Relaxed structures from a DFT study of gaseous SiMe3(vinyl); name: vinyltrimethylsilane

They can include metastable forms and fragments. An ion may have rearranged or come apart. Learned potentials proposed many of the starting structures.

The neutral form of SiMe3(vinyl) (5 C, 12 H and 1 Si atoms, singlet), relaxed in ωB97X-D3(BJ):
18
pbc="F F F"
Si 0.229 0.172 0.051
C 1.948 -0.178 -0.607
H 2.565 -0.688 0.15
H 2.462 0.756 -0.886
H 1.907 -0.823 -1.499
C 0.358 1.285 1.553
H 0.944 0.804 2.353
H -0.638 1.519 1.959
H 0.855 2.236 1.299
C -0.805 1.002 -1.271
H -1.821 1.224 -0.909
H -0.893 0.37 -2.17
H -0.341 1.954 -1.576
C -1.711 -1.913 0.04
C -0.57 -1.441 0.556
H -2.262 -1.366 -0.734
H -2.153 -2.865 0.36
H -0.075 -2.047 1.329

The cation of SiMe3(vinyl) (5 C, 12 H and 1 Si atoms, charge +1, doublet), relaxed in ωB97X-D3(BJ):
18
pbc="F F F"
Si 0.327 0.197 -0.17
C 2.083 -0.127 -0.622
H 2.636 -0.62 0.191
H 2.586 0.828 -0.846
H 2.151 -0.753 -1.526
C 0.119 1.017 1.536
H 0.687 0.518 2.331
H -0.927 1.161 1.834
H 0.573 2.009 1.336
C -0.714 0.986 -1.473
H -1.75 1.162 -1.146
H -0.73 0.379 -2.392
H -0.278 1.965 -1.735
C -1.8 -1.658 0.428
C -0.471 -1.409 0.527
H -2.544 -0.861 0.294
H -2.176 -2.693 0.414
H 0.229 -2.102 1.017
